Relaxed point defects in NbN (P63/mmc)

Each is one defect in a periodic cell, named by the atoms that it adds and removes. Nearby atoms may have rearranged, and its site needn't be the most stable one. Unless it was free, the lattice is the bulk crystal's, which may come from another functional.

K in place of one Nb atom (KN32Nb31, net moment 1.1 μB), relaxed in r2SCAN:
64
Lattice="7.4244 2.5719 -5.5804 -1.4849 7.7156 -5.5804 -1.4849 7.7156 5.5804" pbc="T T T"
N 5.947 10.136 -8.291
Nb 2.967 8.581 -6.976
Nb 4.466 11.147 -7.009
Nb 5.944 8.549 -6.95
N 5.817 5.219 -5.653
N 0.139 10.363 -5.657
N 4.463 17.852 -5.657
N 2.952 5.16 -5.574
N 1.483 7.721 -5.569
N 4.435 7.729 -5.574
N 2.995 10.3 -5.587
N 1.49 12.872 -5.572
N 4.468 12.856 -5.584
N 2.965 15.427 -5.572
Nb 4.42 4.309 -4.184
Nb 0.002 6.813 -4.184
Nb 2.967 6.864 -4.184
Nb 5.907 6.884 -4.184
K -1.476 9.43 -4.184
Nb 4.461 9.439 -4.184
Nb 1.529 9.457 -4.184
Nb 0.039 12.028 -4.184
Nb 2.99 12.013 -4.184
Nb 1.488 14.577 -4.184
Nb 4.459 14.558 -4.184
Nb 2.97 17.106 -4.184
N 1.487 2.567 -2.784
N 4.468 2.571 -2.806
N 0.006 5.122 -2.781
N 2.952 5.16 -2.794
N 1.483 7.721 -2.799
N 4.435 7.729 -2.794
N 2.995 10.3 -2.781
N 1.49 12.872 -2.795
N 4.468 12.856 -2.784
N -0.004 15.438 -2.781
N 2.965 15.427 -2.795
N 5.817 5.219 -2.715
N 0.139 10.363 -2.711
Nb 1.491 0.858 -1.363
Nb 0.008 3.425 -1.359
Nb 2.996 3.444 -1.418
Nb 1.481 6.007 -1.391
Nb 4.438 6.015 -1.379
Nb 5.944 8.549 -1.418
Nb 0.006 8.574 -1.425
Nb 2.967 8.581 -1.391
Nb -1.477 11.141 -1.429
Nb 4.466 11.147 -1.359
Nb 1.512 11.16 -1.369
Nb -0.004 13.722 -1.396
Nb 2.953 13.73 -1.409
N 0.012 5.139 0.019
N -1.476 7.722 -0.003
N 1.481 7.722 -0.007
N 0.002 10.283 -0.003
N 2.983 10.286 0.019
N -1.479 12.838 -0.006
Nb 0.002 6.872 1.397
Nb -1.479 9.431 1.397
Nb 1.478 9.428 1.397
Nb 0 11.999 1.397
N 0.012 5.139 2.774
N -1.476 7.722 2.796

One Nb vacancy (N32Nb31), relaxed in r2SCAN:
63
Lattice="7.4244 2.5719 -5.5804 -1.4849 7.7156 -5.5804 -1.4849 7.7156 5.5804" pbc="T T T"
Nb 4.487 9.438 -9.766
N 5.941 10.202 -8.344
Nb 4.449 6.004 -6.976
Nb 2.966 8.578 -6.978
Nb 5.941 8.562 -6.969
Nb 4.469 11.149 -7.039
N 2.96 5.148 -5.573
N 5.871 5.183 -5.604
N 1.482 7.717 -5.57
N 4.446 7.722 -5.573
N 0.075 10.328 -5.607
N 2.985 10.293 -5.586
N 4.465 12.854 -5.594
N 4.456 17.918 -5.607
Nb 1.484 4.287 -4.185
Nb 4.478 4.311 -4.185
Nb 5.93 6.826 -4.185
Nb -0.034 6.868 -4.185
Nb 2.965 6.861 -4.185
Nb 4.454 9.43 -4.185
Nb 1.459 9.455 -4.185
Nb 0.009 11.97 -4.185
Nb 2.979 12.005 -4.185
Nb 1.482 14.575 -4.185
Nb 4.457 14.565 -4.185
N 1.478 2.565 -2.776
N 4.463 2.572 -2.805
N 0.003 5.127 -2.785
N 2.96 5.148 -2.798
N 5.871 5.183 -2.766
N 1.482 7.717 -2.8
N 4.446 7.722 -2.798
N 0.075 10.328 -2.763
N 2.985 10.293 -2.785
N 1.48 12.864 -2.799
N 4.465 12.854 -2.777
N 2.963 15.433 -2.799
Nb -0.008 8.578 -1.455
Nb -1.481 11.13 -1.459
Nb 2.98 3.434 -1.402
Nb 1.478 6.002 -1.393
Nb 4.449 6.004 -1.395
Nb 2.966 8.578 -1.393
Nb 5.941 8.562 -1.402
Nb 1.495 11.149 -1.388
Nb -0.007 13.718 -1.397
Nb 1.476 0.862 -1.335
Nb 0.004 3.414 -1.331
Nb 4.469 11.149 -1.331
N 0.005 5.136 0.015
N 2.965 5.149 0.008
N -1.482 7.725 -0.014
N 1.473 7.722 -0.008
N 4.448 7.717 0.008
N -0.006 10.281 -0.014
N 2.978 10.287 0.015
N -1.482 12.843 -0.005
Nb -0.003 6.862 1.395
Nb -1.485 9.43 1.395
Nb 1.48 9.431 1.395
N 0.005 5.136 2.776
N -1.482 7.725 2.804
N 1.473 7.722 2.798
